Relaxed structures from a DFT study of Zr(NEtMe)4 adsorbed on fluorinated wurtzite ZnO(10-10), with 11.9 F per nm²

They can include metastable forms and reference structures, such as a clean host or a free molecule. Learned potentials proposed many of the starting structures, and made any amorphous part.

A slab (C12F48H32N4O72Zn96Zr), relaxed in r2SCAN+rVV10 with the first 108 atoms held:
265
Lattice="13.9097 0 0 -5.8234 14.46 0 0 0 37" pbc="T T F"
F 13.657 0.016 5
F 5.731 2.426 5
F 11.716 4.836 5
F 3.79 7.246 5
F 9.775 9.656 5
F 1.849 12.066 5
F 2.727 1.533 5.566
F 8.711 3.943 5.566
F 0.785 6.353 5.566
F 6.77 8.763 5.566
F -1.156 11.173 5.566
F 4.829 13.583 5.566
Zn 1.245 0.408 6.164
Zn 7.229 2.818 6.164
Zn -0.696 5.228 6.164
Zn 5.288 7.638 6.164
Zn -2.637 10.048 6.164
Zn 3.347 12.458 6.164
Zn 4.421 1.987 6.353
Zn 10.405 4.397 6.353
Zn 2.48 6.807 6.353
Zn 8.464 9.217 6.353
Zn 0.539 11.627 6.353
Zn 6.523 14.037 6.353
O 8.132 1.248 6.753
O 0.207 3.658 6.753
O 6.191 6.068 6.753
O -1.734 8.478 6.753
O 4.25 10.888 6.753
O -3.675 13.298 6.753
F 5.126 0.111 6.923
F 11.11 2.521 6.923
F 3.185 4.931 6.923
F 9.169 7.341 6.923
F 1.244 9.751 6.923
F 7.228 12.161 6.923
Zn 7.046 0.009 7.645
O 13.606 0.582 7.563
Zn -0.88 2.418 7.645
O 5.681 2.992 7.563
Zn 5.105 4.829 7.645
O 11.665 5.402 7.563
Zn -2.821 7.239 7.645
O 3.74 7.812 7.563
Zn 3.163 9.649 7.645
O 9.724 10.222 7.563
Zn -4.762 12.059 7.645
O 1.798 12.632 7.563
Zn 9.713 1.339 7.679
Zn 1.788 3.749 7.679
Zn 7.772 6.159 7.679
Zn -0.153 8.569 7.679
Zn 5.831 10.979 7.679
Zn -2.094 13.389 7.679
F 2.922 2.118 7.988
F 8.906 4.528 7.988
F 0.981 6.938 7.988
F 6.965 9.348 7.988
F -0.961 11.758 7.988
F 5.024 14.168 7.988
Zn 13.888 0.024 9.412
Zn 5.962 2.434 9.412
Zn 11.947 4.844 9.412
Zn 4.021 7.254 9.412
Zn 10.005 9.664 9.412
Zn 2.08 12.074 9.412
O 6.696 0.603 9.505
O 12.681 3.013 9.505
O 4.755 5.423 9.505
O 10.739 7.833 9.505
O 2.814 10.243 9.505
O 8.798 12.653 9.505
O 9.691 1.833 9.573
O 1.766 4.242 9.573
O 7.75 6.652 9.573
O -0.175 9.062 9.573
O 5.809 11.473 9.573
O -2.116 13.883 9.573
Zn 3 1.22 9.766
Zn 8.985 3.63 9.766
Zn 1.059 6.04 9.766
Zn 7.043 8.45 9.766
Zn -0.882 10.86 9.766
Zn 5.102 13.27 9.766
Zn 8.406 0.615 10.447
Zn 11.454 1.827 10.44
Zn 0.481 3.025 10.447
Zn 3.529 4.237 10.44
Zn 6.465 5.435 10.447
Zn 9.513 6.647 10.44
Zn -1.46 7.845 10.447
Zn 1.588 9.057 10.44
Zn 4.524 10.255 10.447
Zn 7.572 11.467 10.44
Zn -3.401 12.665 10.447
Zn -0.353 13.877 10.44
O 12.227 0.025 10.519
O 1.209 1.193 10.48
O 4.302 2.435 10.519
O 7.193 3.603 10.48
O 10.286 4.845 10.519
O -0.732 6.013 10.48
O 2.361 7.255 10.519
O 5.252 8.423 10.48
O 8.345 9.665 10.519
O -2.673 10.833 10.48
O 0.42 12.075 10.519
O 3.311 13.243 10.48
O 5.286 -0.001 12.318
Zn 1.455 0.6 12.345
O 8.18 1.168 12.347
O 11.267 2.4 12.319
Zn 7.433 2.988 12.343
O 0.226 3.588 12.325
O 3.298 4.846 12.29
Zn -0.509 5.418 12.339
O 6.206 6.016 12.337
O 9.3 7.263 12.295
Zn 5.472 7.845 12.343
O -1.728 8.406 12.314
O 1.338 9.634 12.297
Zn -2.443 10.239 12.35
O 7.37 12.038 12.345
Zn 3.516 12.652 12.347
O -3.635 13.225 12.349
Zn 4.539 1.808 12.372
Zn 10.533 4.219 12.37
Zn 2.596 6.675 12.383
Zn 8.572 9.082 12.379
O 4.281 10.812 12.375
Zn 0.662 11.48 12.379
Zn 6.654 13.879 12.366
Zn 2.023 3.611 13.041
Zn 8.022 5.998 12.99
Zn 9.963 1.2 13.09
Zn 0.054 8.434 13.087
Zn 6.056 10.87 13.146
Zn -1.836 13.241 13.068
O 2.755 1.815 13.219
O 8.74 4.213 13.187
O 0.806 6.633 13.2
O -1.125 11.438 13.219
O 4.862 13.842 13.187
O -0.223 0.593 13.328
O 5.749 2.996 13.31
O 11.718 5.426 13.323
O 6.774 9.048 13.265
O -4.126 10.244 13.348
O 1.849 12.674 13.336
Zn 12.933 2.42 13.413
Zn 4.976 4.797 13.354
Zn 10.965 7.249 13.394
O 3.815 7.861 13.374
Zn 2.993 9.662 13.412
Zn -4.86 12.071 13.434
Zn 6.936 0.037 13.451
F 9.806 2.157 14.847
F 8.059 6.744 14.825
F -1.943 14.148 14.846
F 1.728 4.317 14.859
F -0.48 9.036 14.897
F 6.019 11.69 15.035
Zn 2.773 1.364 15.12
Zn 8.721 3.87 15.115
Zn 0.816 6.086 15.068
Zn 6.953 8.396 15.055
O 2.343 10.16 15.135
Zn -1.025 10.956 15.111
Zn 4.884 13.374 15.075
Zn 0.107 0.017 15.192
Zn 6.083 2.567 15.22
O 12.657 3.026 15.243
Zn -1.817 4.87 15.179
O 4.556 5.277 15.16
Zn 4.141 7.162 15.162
O 10.747 7.8 15.243
Zn -3.706 9.639 15.19
Zn 2.206 12.023 15.216
O 6.643 0.709 15.273
O 8.79 12.638 15.299
F 12.038 0.222 15.716
F 2.266 7.16 15.854
F 8.229 9.666 15.869
F 0.243 12.255 15.875
O 3.268 13.378 15.94
F 4.179 2.47 15.983
O 7.11 3.924 16.005
F 10.204 4.884 15.957
O 1.205 1.249 16.079
O -0.709 6.069 16.092
O -2.616 10.889 16.051
O 5.694 7.64 16.216
Zn 11.373 2.055 16.422
Zn 3.498 4.389 16.52
Zn 6.282 5.59 16.52
Zn 9.653 6.814 16.538
Zn -1.449 7.771 16.542
Zn 7.597 11.547 16.485
Zn -0.425 14.111 16.456
Zn 8.213 0.48 16.572
Zn 0.321 2.861 16.597
Zn 1.838 9.067 16.572
Zn -3.51 12.463 16.609
F 9.726 1.514 17.274
F 1.843 3.896 17.328
F 0.145 8.711 17.349
F -2.102 13.63 17.293
F 8.005 6.381 17.359
F 3.476 8.789 17.594
F 6.179 10.719 17.63
H 3.833 11.592 17.613
H 7.044 13.484 17.595
F 12.724 2.423 17.783
F 4.796 5.152 17.779
F -2.91 7.43 17.811
Zn 5.392 8.611 17.83
F 9.013 11.761 17.806
F 0.945 14.456 17.805
H 5.343 13.199 18.084
H 2.259 11.033 18.204
C 6.317 13.542 18.448
C 3.147 11.645 18.458
H 2.794 12.679 18.544
H 12.053 0.158 18.653
H 8.128 9.693 18.76
H 8.217 7.932 18.919
H -5.268 13.703 19.267
C 7.816 8.841 19.373
H 4.03 7.189 19.526
N 6.342 8.785 19.509
N 6.79 12.796 19.577
N 3.77 11.149 19.665
Zr 5.798 10.988 19.911
H 6.438 6.729 19.967
C 7.998 13.406 20.11
H 1.358 12.473 20.333
C 5.979 7.641 20.373
H 8.28 8.95 20.36
H 2.107 10.088 20.358
C 4.481 7.454 20.487
H 9.081 11.584 20.501
H 7.739 14.341 20.632
C 2.792 10.875 20.714
H 3.994 8.36 20.855
C 8.793 12.498 21.026
C 1.977 12.09 21.145
H 4.257 6.638 21.175
H -4.202 13 21.345
H 6.416 7.793 21.365
H 2.63 12.899 21.479
H 3.317 10.46 21.58
H 5.009 12.519 21.721
N 6.108 10.717 21.908
H 8.227 12.225 21.917
H 1.314 11.822 21.969
H 7.505 9.248 22.343
C 5.462 11.883 22.498
C 6.846 9.937 22.876
H 6.184 12.518 23.031
H 4.651 11.619 23.187
H 5.295 8.483 23.298
H 7.507 10.603 23.455
C 5.963 9.152 23.843
H 6.577 8.553 24.518
H 5.351 9.816 24.454
